Relaxed surfaces of In3AsTe3 (I-43m)

Miller indices refer to the conventional cell with roughly a = 12.3 Å. A slab's termination, or an adsorbate's site, needn't be the most stable one. Unless it was free, the lattice is the bulk crystal's, which may come from another functional.

A (210) slab (16 As, 48 In and 48 Te atoms), relaxed in r2SCAN+rVV10:
112
Lattice="12.3429 0 0 0 27.5996 0 0 0 27.4762" pbc="T T F"
Te 1.494 7.874 7.301
As 1.767 21.189 7.44
In 0.106 22.924 8.067
Te 1.499 3.268 8.234
Te 1.457 17.134 8.39
Te 4.449 24.177 8.624
Te 4.707 10.674 8.703
In 0.625 5.805 8.759
Te 10.643 10.705 8.777
In 0.294 19.578 8.892
As 10.62 24.414 8.977
In 3.213 8.482 9.421
In 3.042 22.053 9.758
Te 7.794 26.937 9.906
Te 4.386 6.027 10.013
Te 1.688 26.791 9.981
In 0.376 1.633 10.067
In 9.678 8.578 10.106
Te 1.785 13.088 10.078
In 9.768 22.211 10.128
As 7.905 13.007 10.155
In 0.356 15.451 10.177
Te 4.453 19.671 10.151
Te 10.657 5.994 10.357
As 10.624 19.793 10.524
In 6.076 14.634 10.689
In 6.093 24.905 10.683
In 12.32 11.093 10.966
In 0.056 24.65 11.045
In 6.047 11.217 11.053
Te 4.412 2.266 11.276
Te 10.512 2.318 11.551
As 4.291 16.098 11.697
Te 10.502 16.128 11.676
Te 1.661 9.031 11.808
As 1.726 22.836 11.934
Te 7.705 22.843 11.904
Te 7.702 9.009 11.984
In 5.924 6.79 12.117
In 6.011 20.575 12.172
In 9.11 27.49 12.225
In 3.166 0.054 12.293
In 0.039 20.862 12.275
In 3.296 13.722 12.512
In 8.94 13.779 12.497
As 1.641 4.74 12.727
In 0.022 6.81 12.702
Te 7.737 4.744 12.824
Te 1.63 18.529 12.892
Te 7.744 18.497 12.955
Te 4.49 25.309 13.035
As 4.438 11.453 13.156
Te 10.599 11.562 13.159
Te 10.625 25.321 13.162
In 5.956 2.634 13.494
In 6.068 16.261 13.705
In 12.24 3.059 13.771
In 12.128 16.685 13.982
Te 4.428 7.758 14.318
As 10.61 7.867 14.321
Te 4.454 21.598 14.314
Te 10.662 21.61 14.441
Te 1.573 0.823 14.521
Te 7.801 0.791 14.585
Te 1.565 14.576 14.652
As 7.812 14.58 14.749
In 6.193 12.51 14.774
In 2.768 5.54 14.979
In 9.467 5.598 14.965
In 9.338 19.266 15.183
In 6.211 26.057 15.201
In 2.938 19.429 15.252
In 12.182 26.345 15.304
In 12.095 12.529 15.359
Te 1.53 10.31 15.493
As 7.897 24.083 15.542
Te 1.533 24.076 15.572
Te 7.833 10.289 15.668
Te 4.331 3.192 15.8
As 10.463 3.221 15.779
Te 4.34 17.002 15.925
Te 10.583 17.054 16.2
In 12.219 8.103 16.424
In 6.228 22.27 16.431
In 6.148 8.227 16.51
In 12.247 4.685 16.787
In 12.264 22.014 16.794
As 4.453 27.126 16.952
Te 4.485 13.326 17.12
In 6.528 3.868 17.299
As 1.733 6.313 17.321
In 3.596 24.709 17.348
Te 10.624 27.249 17.325
Te 7.957 6.232 17.398
In 3.507 10.741 17.371
In 6.548 17.686 17.41
Te 10.558 13.293 17.463
Te 7.859 20.129 17.496
Te 1.623 19.982 17.57
In 9.214 24.866 17.719
In 9.385 10.838 18.055
As 4.448 22.505 18.499
In 6.465 27.342 18.584
Te 4.471 8.614 18.699
In 6.797 13.514 18.717
Te 10.879 8.645 18.773
Te 10.62 22.743 18.853
Te 7.629 2.186 19.087
Te 7.67 16.052 19.242
In 6.278 23.995 19.41
As 7.938 25.731 20.036
Te 7.666 11.445 20.175

A (110) slab (8 As, 24 In and 24 Te atoms), relaxed in r2SCAN+rVV10 with the first 28 atoms held:
56
Lattice="10.6893 0 0 -3.5631 10.078 0 0 0 29.9085" pbc="T T F"
As 4.555 2.235 11.582
In 1.996 2.822 11.582
As 0.589 5.039 11.582
In 5.13 7.256 11.582
Te 8.056 7.282 11.582
Te 4.18 10.022 11.582
In 5.13 3.931 13.502
Te 8.056 3.918 13.524
In 1.996 6.147 13.502
Te 1.008 8.901 13.524
In 8.908 1.26 13.764
In -1.782 8.818 13.764
Te 1.008 1.426 13.956
As 4.555 6.441 14.011
In 5.345 0 15.946
Te 4.18 2.547 15.898
Te 1.008 4.79 15.898
In -1.782 5.039 15.946
Te 7.743 7.586 15.994
Te 4.571 9.829 15.994
As 0.992 1.402 17.881
Te 4.571 6.465 17.936
In 5.345 3.779 18.128
In 1.782 6.299 18.128
In 9.122 1.108 18.39
Te 8.134 3.862 18.368
In -1.996 8.97 18.39
Te 0.93 8.957 18.368
Te 4.305 2.692 7.134
Te 1.103 4.956 7.134
Te 7.776 7.58 7.124
Te 4.554 9.857 7.124
In 5.579 0.438 7.842
In -1.447 5.406 7.842
Te 1.06 1.499 9.151
As 4.564 6.455 9.171
In 8.982 1.184 9.328
In -1.878 8.863 9.328
In 5.051 3.907 9.574
In 2 6.064 9.574
Te 7.993 3.791 9.742
Te 0.91 8.799 9.742
In 1.62 2.291 20.275
In 5.603 7.924 20.272
As 7.699 0.021 20.351
Te 4.553 2.229 20.376
Te 0.584 5.035 20.376
As -2.546 7.266 20.351
In 9.199 1.371 21.962
In 5.801 4.105 21.969
In 1.937 6.837 21.969
In -1.773 9.13 21.962
As 1.006 1.422 22.718
Te 4.62 6.533 22.736
Te 8.192 3.706 23.134
Te 0.764 8.959 23.134

A (100) slab (8 As, 24 In and 24 Te atoms), relaxed in r2SCAN+rVV10 with the first 20 atoms held:
56
Lattice="12.3429 0 0 0 12.3429 0 0 0 26.6829" pbc="T T F"
Te 4.493 1.746 11.934
Te 1.746 4.493 11.934
Te 10.597 7.85 11.934
Te 7.85 10.597 11.934
Te 10.665 1.678 12.002
As 7.889 4.454 11.973
As 4.454 7.889 11.973
Te 1.678 10.665 12.002
In 6.171 6.171 12.97
In 6.171 0 13.341
In 0 6.171 13.341
In 0 0 13.712
As 1.717 1.717 14.71
Te 7.918 1.678 14.749
Te 10.665 4.425 14.749
Te 4.493 4.493 14.681
Te 7.85 7.85 14.681
Te 1.678 7.918 14.749
As 10.626 10.626 14.71
Te 4.425 10.665 14.749
In 6.171 6.171 8.253
Te 1.56 1.794 8.406
Te 10.631 4.65 8.433
Te 1.712 7.692 8.433
Te 10.783 10.549 8.406
Te 7.908 1.671 8.634
As 4.411 4.397 8.566
As 7.932 7.946 8.566
Te 4.435 10.672 8.634
In 6.171 0 9.948
In 2.674 0.065 10.141
In 12.247 3.216 10.135
In 0.096 9.127 10.135
In 9.669 12.278 10.141
In 9.073 6.067 10.234
In 3.269 6.276 10.234
In 6.238 3.499 10.266
In 6.105 8.844 10.266
In 2.902 0.105 16.449
In 0.067 2.673 16.417
In 12.276 9.67 16.417
In 9.441 12.238 16.449
In 6.075 2.955 16.548
In 8.845 6.107 16.542
In 3.498 6.236 16.542
In 6.268 9.388 16.548
In 0 6.171 16.735
Te 1.737 4.501 18.049
Te 10.606 7.842 18.049
As 10.583 1.774 18.117
As 1.76 10.569 18.117
Te 4.46 1.521 18.25
Te 7.883 10.822 18.25
Te 7.732 4.378 18.277
Te 4.611 7.965 18.277
In 0 0 18.43

A (211) slab (12 As, 36 In and 36 Te atoms), relaxed in r2SCAN+rVV10 with the first 38 atoms held:
84
Lattice="10.6893 0 0 0 17.4555 0 0 0 29.439" pbc="T T F"
As 4.555 2.429 11.377
Te 4.571 6.354 11.4
Te 4.571 11.101 11.4
As 4.555 15.027 11.377
In 5.13 0 12.191
Te 8.056 0 12.217
As 8.118 8.728 12.209
Te 7.743 4.412 12.522
Te 7.743 13.044 12.522
In 5.559 8.728 12.797
Te 1.008 1.942 13.836
In 8.908 2.182 13.754
In 8.908 15.274 13.754
Te 1.008 15.513 13.836
Te 0.93 6.786 13.892
In 8.694 6.808 13.905
In 8.694 10.647 13.905
Te 0.93 10.67 13.892
Te 4.571 4.412 14.764
Te 4.571 13.044 14.764
Te 4.18 0 14.958
In 1.782 4.364 15.013
As 4.152 8.728 15.013
In 1.782 13.092 15.013
In 5.559 6.808 16.122
In 5.559 10.647 16.122
In 5.345 2.182 16.273
In 5.345 15.274 16.273
Te 8.134 2.374 16.439
As 8.118 6.299 16.416
As 8.118 11.156 16.416
Te 8.134 15.082 16.439
As 0.992 0 17.248
In 8.694 8.728 17.23
Te 0.93 8.728 17.256
Te 0.617 4.316 17.561
Te 0.617 13.14 17.561
In 9.122 0 17.836
As 4.692 0 7.222
Te 4.312 4.252 7.291
Te 4.312 13.204 7.291
Te 3.666 8.728 7.839
In 2.506 0 8.378
Te 8.084 2.077 8.524
Te 8.084 15.379 8.524
Te 8.058 6.801 8.635
Te 8.058 10.654 8.635
In 5.307 6.375 8.708
In 5.307 11.081 8.708
In 5.28 2.096 8.855
In 5.28 15.36 8.855
Te 1.36 8.728 9.411
Te 0.922 4.335 9.662
Te 0.922 13.12 9.662
In 8.766 4.384 9.895
In 8.766 13.072 9.895
As 0.568 0 9.987
In 1.975 2.026 11.109
In 1.975 15.429 11.109
In 1.816 6.474 11.231
In 1.816 10.982 11.231
In 1.836 2.007 18.719
In 1.96 6.561 18.748
In 1.96 10.894 18.748
In 1.836 15.449 18.719
Te 4.696 6.656 18.858
Te 4.696 10.799 18.858
Te 4.612 2.037 18.971
Te 4.612 15.419 18.971
Te 7.792 8.728 20.082
As 7.854 0 20.179
Te 7.733 4.29 20.157
Te 7.733 13.166 20.157
In 9.344 6.453 20.599
In 9.344 11.003 20.599
In 9.327 2.096 20.723
In 9.327 15.359 20.723
In 4.537 4.419 20.931
In 4.537 13.036 20.931
In 1.256 0 21.439
As 1.147 2.516 21.354
Te 1.203 6.369 21.44
Te 1.203 11.087 21.44
As 1.147 14.94 21.354

A (211) slab (12 As, 36 In and 36 Te atoms), relaxed in r2SCAN+rVV10 with the first 38 atoms held:
84
Lattice="10.6893 0 0 0 17.4555 0 0 0 29.439" pbc="T T F"
As 4.555 2.429 11.377
Te 4.571 6.354 11.4
Te 4.571 11.101 11.4
As 4.555 15.027 11.377
In 5.13 0 12.191
Te 8.056 0 12.217
As 8.118 8.728 12.209
Te 7.743 4.412 12.522
Te 7.743 13.044 12.522
In 5.559 8.728 12.797
Te 1.008 1.942 13.836
In 8.908 2.182 13.754
In 8.908 15.274 13.754
Te 1.008 15.513 13.836
Te 0.93 6.786 13.892
In 8.694 6.808 13.905
In 8.694 10.647 13.905
Te 0.93 10.67 13.892
Te 4.571 4.412 14.764
Te 4.571 13.044 14.764
Te 4.18 0 14.958
In 1.782 4.364 15.013
As 4.152 8.728 15.013
In 1.782 13.092 15.013
In 5.559 6.808 16.122
In 5.559 10.647 16.122
In 5.345 2.182 16.273
In 5.345 15.274 16.273
Te 8.134 2.374 16.439
As 8.118 6.299 16.416
As 8.118 11.156 16.416
Te 8.134 15.082 16.439
As 0.992 0 17.248
In 8.694 8.728 17.23
Te 0.93 8.728 17.256
Te 0.617 4.316 17.561
Te 0.617 13.14 17.561
In 9.122 0 17.836
As 4.724 0 7.233
Te 4.291 4.244 7.323
Te 4.291 13.211 7.323
Te 3.657 8.728 7.833
In 2.539 0 8.39
Te 8.122 2.005 8.62
Te 8.037 6.816 8.642
Te 8.037 10.64 8.642
Te 8.122 15.451 8.62
In 5.294 6.388 8.705
In 5.294 11.067 8.705
In 5.323 2.096 8.856
In 5.323 15.359 8.856
Te 1.352 8.728 9.413
Te 0.91 4.337 9.674
Te 0.91 13.119 9.674
In 8.733 4.391 9.86
In 8.733 13.064 9.86
As 0.584 0 9.982
In 1.971 2.035 11.108
In 1.971 15.421 11.108
In 1.815 6.475 11.229
In 1.815 10.981 11.229
In 1.835 2.007 18.721
In 1.956 6.559 18.746
In 1.956 10.896 18.746
In 1.835 15.449 18.721
Te 4.693 6.657 18.859
Te 4.693 10.799 18.859
Te 4.614 2.024 18.973
Te 4.614 15.432 18.973
Te 7.745 4.287 20.147
Te 7.789 8.728 20.093
Te 7.745 13.168 20.147
As 7.866 0 20.191
In 9.343 6.457 20.606
In 9.343 10.999 20.606
In 9.341 2.096 20.73
In 9.341 15.36 20.73
In 4.556 4.414 20.915
In 4.556 13.041 20.915
In 1.269 0 21.443
As 1.159 2.526 21.356
Te 1.204 6.384 21.444
Te 1.204 11.072 21.444
As 1.159 14.93 21.356

A (321) slab (16 As, 48 In and 48 Te atoms), relaxed in r2SCAN+rVV10 with the first 56 atoms held:
112
Lattice="10.6893 0 0 -3.5631 26.6638 0 0 0 29.1669" pbc="T T F"
In -1.567 24.53 11.375
Te 0.617 4.772 11.519
Te 4.18 18.041 11.591
Te 8.056 11.637 11.754
In 5.13 11.656 11.772
As 0.992 24.975 11.76
In 1.567 22.436 12.101
Te 4.493 22.431 12.126
Te 1.008 9.141 12.163
In 1.782 2.381 12.398
In 8.908 9.047 12.398
Te 4.571 2.161 12.525
In 5.13 15.426 12.497
Te 8.056 15.451 12.489
In 1.782 6.666 13.223
As 0.589 13.332 13.223
In 5.345 19.998 13.223
Te 7.743 0.042 13.259
Te -2.555 20.218 13.349
Te 4.571 6.823 13.422
As 8.118 4.339 13.768
Te 1.008 17.617 13.794
In 1.996 11.237 13.948
In -1.782 17.617 14.047
In 5.345 24.283 14.047
As 4.555 10.682 14.141
Te -2.555 24.032 14.083
In 5.559 4.228 14.345
In 1.996 15.007 14.674
Te 0.617 21.913 14.817
Te 7.743 8.518 14.89
Te 0.93 2.114 15.053
In 8.694 2.134 15.07
As 4.555 15.452 15.059
In 5.13 12.913 15.399
Te 8.056 12.908 15.425
Te 1.008 26.282 15.461
In 1.782 19.522 15.697
In -1.782 26.188 15.697
Te 0.93 5.928 15.787
In 8.694 5.904 15.796
Te 4.571 19.302 15.824
As 4.152 3.809 16.521
In 8.908 10.475 16.521
In 1.782 23.807 16.521
Te 1.008 10.695 16.648
Te 7.743 17.183 16.558
Te 4.571 23.964 16.721
Te 4.571 8.094 17.093
As -2.572 21.48 17.066
In 5.559 1.715 17.247
In 1.782 8.094 17.346
In -1.782 14.76 17.346
As 8.118 1.159 17.439
Te 1.008 14.509 17.382
In 5.559 21.369 17.644
As 1.214 23.428 7.247
Te 4.475 20.814 7.724
Te 4.357 0.95 8.138
Te 7.85 14.25 8.194
In -0.988 23.169 8.36
Te -2.468 18.599 8.849
In 1.988 21.425 8.762
Te 1.281 11.742 9.049
Te 4.583 24.943 9.121
In 1.821 25.294 9.244
Te 3.903 5.233 9.341
In -1.307 12.373 9.423
In 5.562 19.052 9.428
In 5.348 2.887 9.849
Te 4.446 9.713 9.823
In -1.59 16.044 9.903
As -2.947 22.771 9.896
Te 1.121 16.31 9.965
Te 8.111 3.135 10.118
Te 0.959 0.437 10.528
As 4.542 13.889 10.512
In 8.785 0.51 10.576
Te 8.123 7.001 10.704
In 5.335 7.218 10.703
In -1.499 20.633 10.662
As 1.091 20.152 10.857
In 1.934 13.781 10.982
In 5.552 5.473 18.024
Te 4.09 12.42 18.249
In -1.771 19.202 18.158
In 8.65 3.503 18.343
Te -2.916 25.746 18.266
As 8.126 5.995 18.413
Te 1.007 19.213 18.399
In 5.714 10.177 18.476
In -1.834 23.151 18.945
Te 4.07 16.756 19.029
In 2.13 1.251 19.16
Te 8.275 10.073 19.23
In 5.644 14.521 19.165
Te 1.059 22.944 19.156
In 0.914 16.377 19.778
Te 0.743 7.761 19.916
As 4.232 20.898 19.91
Te 0.444 3.233 19.985
In 2.17 5.505 20.049
In 2.158 25.33 20.027
Te 4.731 1.273 20.123
Te 8.18 14.592 20.057
In 5.695 18.718 20.072
As 8.2 18.164 20.64
Te 4.705 4.993 20.717
In 5.626 22.857 20.871
In -2.394 20.624 21.228
Te 4.587 25.377 21.239
As -2.524 23.122 21.566

A (321) slab (16 As, 48 In and 48 Te atoms), relaxed in r2SCAN+rVV10 with the first 56 atoms held:
112
Lattice="10.6893 0 0 -3.5631 26.6638 0 0 0 29.1669" pbc="T T F"
In -1.567 24.53 11.375
Te 0.617 4.772 11.519
Te 4.18 18.041 11.591
Te 8.056 11.637 11.754
In 5.13 11.656 11.772
As 0.992 24.975 11.76
In 1.567 22.436 12.101
Te 4.493 22.431 12.126
Te 1.008 9.141 12.163
In 1.782 2.381 12.398
In 8.908 9.047 12.398
Te 4.571 2.161 12.525
In 5.13 15.426 12.497
Te 8.056 15.451 12.489
In 1.782 6.666 13.223
As 0.589 13.332 13.223
In 5.345 19.998 13.223
Te 7.743 0.042 13.259
Te -2.555 20.218 13.349
Te 4.571 6.823 13.422
As 8.118 4.339 13.768
Te 1.008 17.617 13.794
In 1.996 11.237 13.948
In -1.782 17.617 14.047
In 5.345 24.283 14.047
As 4.555 10.682 14.141
Te -2.555 24.032 14.083
In 5.559 4.228 14.345
In 1.996 15.007 14.674
Te 0.617 21.913 14.817
Te 7.743 8.518 14.89
Te 0.93 2.114 15.053
In 8.694 2.134 15.07
As 4.555 15.452 15.059
In 5.13 12.913 15.399
Te 8.056 12.908 15.425
Te 1.008 26.282 15.461
In 1.782 19.522 15.697
In -1.782 26.188 15.697
Te 0.93 5.928 15.787
In 8.694 5.904 15.796
Te 4.571 19.302 15.824
As 4.152 3.809 16.521
In 8.908 10.475 16.521
In 1.782 23.807 16.521
Te 1.008 10.695 16.648
Te 7.743 17.183 16.558
Te 4.571 23.964 16.721
Te 4.571 8.094 17.093
As -2.572 21.48 17.066
In 5.559 1.715 17.247
In 1.782 8.094 17.346
In -1.782 14.76 17.346
As 8.118 1.159 17.439
Te 1.008 14.509 17.382
In 5.559 21.369 17.644
As 1.204 23.442 7.241
Te 4.462 20.834 7.716
Te 4.287 0.954 8.174
Te 7.752 14.264 8.246
In -1 23.173 8.352
Te 8.199 18.619 8.84
In 1.971 21.431 8.751
Te 1.244 11.761 9.031
Te 4.575 25.008 9.078
In 1.806 25.291 9.248
Te 3.874 5.259 9.299
In -1.345 12.389 9.412
In 5.539 19.07 9.425
Te 4.415 9.722 9.822
In 5.311 2.918 9.85
In -1.633 16.075 9.908
Te 1.086 16.292 9.885
As -2.958 22.785 9.887
Te 8.081 3.145 10.02
Te 0.946 0.446 10.538
As 4.524 13.886 10.516
In 8.768 0.534 10.608
Te 8.096 7.043 10.648
In 5.31 7.221 10.69
In -1.516 20.646 10.668
As 1.075 20.16 10.842
In 1.904 13.792 10.965
In 2.333 1.997 18.139
In 5.483 5.491 18.114
Te 4.085 12.464 18.235
In -1.773 19.22 18.169
Te -2.757 25.973 18.276
In 8.694 3.486 18.409
As 8.071 5.969 18.39
Te 1.009 19.195 18.383
In 5.69 10.21 18.459
In -1.884 23.323 18.844
Te 4.074 16.789 19.078
Te 1.003 23.042 19.146
Te 8.246 10.068 19.215
In 5.652 14.56 19.18
In 0.907 16.386 19.789
Te 0.703 7.894 19.9
As 4.196 20.945 19.89
Te 4.627 1.395 19.998
Te 0.434 3.153 19.956
In 2.04 25.489 19.972
In 1.925 5.521 20.083
Te 8.193 14.579 20.052
In 5.682 18.791 20.093
Te 4.507 5.072 20.724
As 8.193 18.283 20.667
In 5.558 22.963 20.813
In -2.43 20.766 21.157
Te 4.501 25.464 21.151
As -2.588 23.251 21.478

A (310) slab (12 As, 36 In and 36 Te atoms), relaxed in r2SCAN+rVV10 with the first 44 atoms held:
84
Lattice="12.3429 0 0 -6.1715 19.5159 0 0 0 28.8609" pbc="T T F"
Te 1.678 10.798 11.545
Te 7.85 10.884 11.502
Te 4.493 4.096 12.135
Te 10.665 4.139 12.221
In 6.171 18.188 12.168
In 6.171 8.782 12.285
In 0 18.54 12.285
As 4.454 13.44 12.395
Te -1.746 13.49 12.371
In 0 8.665 12.637
As 1.717 6.72 13.04
Te 7.918 6.745 13.089
In 3.086 1.952 13.261
In 9.257 1.952 13.261
Te 1.746 16.674 13.432
As -4.454 16.699 13.481
In 6.171 14.754 13.885
As -1.717 9.979 14.126
In 6.171 4.879 14.236
Te 4.425 9.929 14.151
In 0 14.637 14.236
Te 4.493 19.28 14.301
In 0 5.231 14.354
Te -1.678 19.323 14.387
Te 1.678 12.535 15.019
Te 7.85 12.621 14.976
In 2.715 7.806 15.212
In 9.628 7.806 15.212
Te 7.85 2.992 15.448
Te 1.678 3.078 15.405
Te 4.493 15.806 16.038
In 0 10.382 16.071
Te -1.678 15.849 16.124
In 0 0.976 16.188
In 6.171 10.734 16.188
As -1.717 5.634 16.298
Te 4.425 5.683 16.274
In 6.171 0.858 16.54
As 1.717 18.43 16.943
Te -4.425 18.454 16.992
In -3.086 13.661 17.164
In 3.086 13.661 17.164
Te 7.918 8.868 17.335
As 1.717 8.892 17.385
Te 1.698 9.028 7.246
Te 4.853 11.856 8.127
Te -1.544 12 8.149
Te 1.704 4.645 8.835
In 1.123 17.747 8.794
In 0.721 7.196 8.9
Te 1.69 14.728 9.122
As -4.354 14.463 9.183
In 3.371 9.895 9.338
In 6.172 16.154 9.431
In -2.537 10.094 9.727
Te -1.655 17.71 10.218
As 4.4 17.77 10.222
In 0.092 12.778 10.29
In 6.065 12.907 10.348
Te -1.633 7.549 10.397
Te 4.59 7.614 10.365
In 0.504 3.255 10.793
Te 1.712 0.792 11.062
Te 7.772 0.989 11.127
In 3.3 15.508 11.282
In -3.286 15.665 11.334
In -0.015 7.157 17.214
In 6.546 6.532 17.778
As 4.486 2.197 18.136
In 6.243 16.319 18.13
In 0.087 16.782 18.131
Te -1.3 11.763 18.198
Te 4.584 11.616 18.304
Te 11.029 1.9 18.438
In -2.52 19.342 18.818
In 3.012 19.444 18.95
Te -4.371 14.676 19.422
Te 1.989 15.014 19.485
In 6.588 2.611 19.622
Te 7.751 5.1 19.719
Te 4.028 16.871 20.085
As -1.668 17.267 20.189
In 0.169 18.87 20.879
As 8.089 1.112 21.184

A (310) slab (20 As, 60 In and 60 Te atoms), relaxed in r2SCAN+rVV10 with the first 44 atoms held:
140
Lattice="12.3429 0 0 -6.1715 19.5159 0 0 0 36.6673" pbc="T T F"
Te 7.85 2.992 15.448
Te 1.678 3.078 15.405
Te 4.493 15.806 16.038
In 0 10.382 16.071
Te -1.678 15.849 16.124
In 0 0.976 16.188
In 6.171 10.734 16.188
As -1.717 5.634 16.298
Te 4.425 5.683 16.274
In 6.171 0.858 16.54
As 1.717 18.43 16.943
Te -4.425 18.454 16.992
In -3.086 13.661 17.164
In 3.086 13.661 17.164
Te 7.918 8.868 17.335
As 1.717 8.892 17.385
In 0 6.948 17.788
As 4.454 2.172 18.029
Te 10.597 2.123 18.054
In 6.171 6.831 18.14
In 6.171 16.589 18.14
Te -1.678 11.474 18.204
Te 4.493 11.517 18.29
In 0 16.94 18.257
Te 7.85 4.729 18.923
Te 1.678 4.815 18.88
In 3.457 0 19.115
In 8.886 0 19.115
Te 1.678 14.787 19.308
Te -4.493 14.701 19.351
Te -1.678 7.999 19.941
In 6.171 2.575 19.974
Te 4.493 8.042 20.027
In 0 2.927 20.091
In 0 12.685 20.091
As -1.717 17.344 20.202
Te 4.425 17.393 20.177
In 6.171 12.568 20.443
As 7.889 10.623 20.846
Te 1.746 10.648 20.896
In 3.086 5.855 21.067
In 9.257 5.855 21.067
Te 1.746 1.061 21.238
As 7.889 1.086 21.288
Te 1.588 9.022 7.217
Te 4.933 11.812 8.123
Te -1.656 12 8.208
Te 1.587 4.615 8.828
In 1.115 17.738 8.754
In 0.69 7.198 8.945
Te 1.758 14.741 9.135
In 3.312 9.913 9.239
As -4.352 14.452 9.211
In 6.188 16.157 9.546
In -2.587 10.131 9.883
Te 4.42 7.554 10.242
In 0.095 12.812 10.227
Te -1.663 17.684 10.192
As 4.417 17.784 10.314
In 6.119 12.85 10.37
Te -1.623 7.598 10.503
In 0.423 3.282 10.856
Te 7.733 0.972 11.021
Te 1.695 0.843 11.143
In 3.316 15.519 11.348
In -3.26 15.642 11.354
Te 1.696 10.854 11.472
Te 7.759 10.802 11.674
Te 4.521 4.049 12.022
In 5.994 8.63 12.174
In -0.04 18.592 12.246
Te 10.596 4.16 12.272
In 6.173 18.269 12.277
As 4.499 13.423 12.402
Te -1.683 13.46 12.373
In 0.089 8.76 12.667
As 1.736 6.731 13.025
Te 7.848 6.72 13.121
In 9.149 1.865 13.195
In 3.229 2 13.276
As -4.433 16.707 13.482
Te 1.714 16.699 13.46
In 6.198 14.761 13.842
In 6.082 4.786 14.15
As -1.722 9.984 14.147
Te 4.426 9.934 14.165
In 0.017 14.629 14.235
In 0.023 5.276 14.377
Te -1.673 19.305 14.436
Te 4.459 19.277 14.354
Te 1.694 12.521 15.036
Te 7.862 12.621 14.999
In 2.758 7.814 15.201
In 9.606 7.784 15.165
In 0.036 18.614 21.701
In 0.012 8.718 22.017
Te -1.654 13.882 22.007
As 4.507 13.916 22.022
In 6.179 18.544 21.982
Te 4.5 3.685 22.12
In 6.2 9.022 22.096
Te 10.625 3.707 22.184
Te -4.379 16.471 22.637
In -3.343 11.787 22.938
Te 1.751 16.481 22.928
In 3.39 11.748 22.98
Te 1.742 6.939 23.332
Te 7.828 6.941 23.269
Te 10.556 0.293 23.737
Te 4.538 0.11 23.862
In 6.285 14.548 23.881
In 6.022 4.923 24.13
As 4.432 9.518 24.091
Te -1.722 9.596 24.119
In 0.064 4.73 24.178
In -0.037 14.716 24.179
As 1.717 2.762 24.628
In 6.188 11.157 24.819
Te 7.635 2.699 24.911
In -2.987 17.414 24.888
In 3.079 17.719 25.096
Te 1.813 12.777 25.237
As 7.98 12.884 25.189
In 0.447 10.4 25.612
In 0.029 1.117 25.747
As -1.689 5.987 25.792
In 5.995 0.66 26.221
Te 4.574 5.89 26.224
Te 5.324 16.19 26.167
Te -1.679 15.42 26.253
In 9.768 3.625 26.462
In 3.01 3.645 26.75
Te -5.017 18.164 26.798
In 0.365 6.374 27.349
Te 1.692 18.478 27.33
Te 1.532 8.881 27.541
As 10.649 1.563 27.84
Te 3.863 1.203 27.94
In 0.133 3.136 28.575
As 1.839 4.904 28.945

A (110) slab (8 As, 24 In and 24 Te atoms), relaxed in r2SCAN+rVV10:
56
Lattice="10.6893 0 0 -3.5631 10.078 0 0 0 31.8918" pbc="T T F"
Te 1.123 4.889 7.216
Te 7.743 7.595 7.215
In -1.437 5.423 7.682
Te 7.521 3.271 8.457
Te 1.097 1.405 9.138
As 4.498 6.474 9.171
In -1.635 8.752 9.375
Te 1.079 8.954 9.519
In 1.866 6.245 9.61
In 9.154 1.538 9.836
In 5.126 4.131 9.972
As 4.56 2.213 11.597
In 1.994 2.839 11.553
As 0.553 5.003 11.555
Te 8.023 7.241 11.561
In 5.133 7.278 11.602
Te 4.134 10.052 11.579
Te 8.018 3.863 13.469
In 1.928 6.14 13.46
Te 1.012 8.919 13.506
In 5.099 3.915 13.571
In -1.782 8.754 13.721
In 8.886 1.221 13.832
Te 0.998 1.366 13.899
As 4.484 6.435 14.01
Te 4.154 2.514 15.929
Te 0.968 4.753 15.855
In 8.859 4.985 15.914
Te 7.717 7.553 15.963
Te 4.531 9.792 16.037
In 1.733 10.024 15.978
As 0.921 1.396 17.882
Te 4.561 6.405 17.992
In 1.76 6.26 18.06
In 5.344 3.715 18.171
In -2.027 8.954 18.321
In 9.054 1.101 18.432
Te 8.138 3.88 18.386
Te 0.892 8.902 18.423
In 1.57 2.239 20.289
Te 4.46 2.202 20.331
Te 0.571 5.013 20.313
As 8.123 7.252 20.295
In 5.557 7.878 20.338
As 4.116 10.042 20.337
In -2 9.17 21.92
In 2.028 6.577 22.056
In 8.992 1.207 22.282
Te 8.205 3.915 22.373
In 5.491 3.713 22.517
As 0.935 1.435 22.721
Te 4.66 6.444 22.754
Te 0.395 8.31 23.435
In 5.69 0.384 24.209
Te 4.18 2.556 24.677
Te 4.686 9.928 24.676
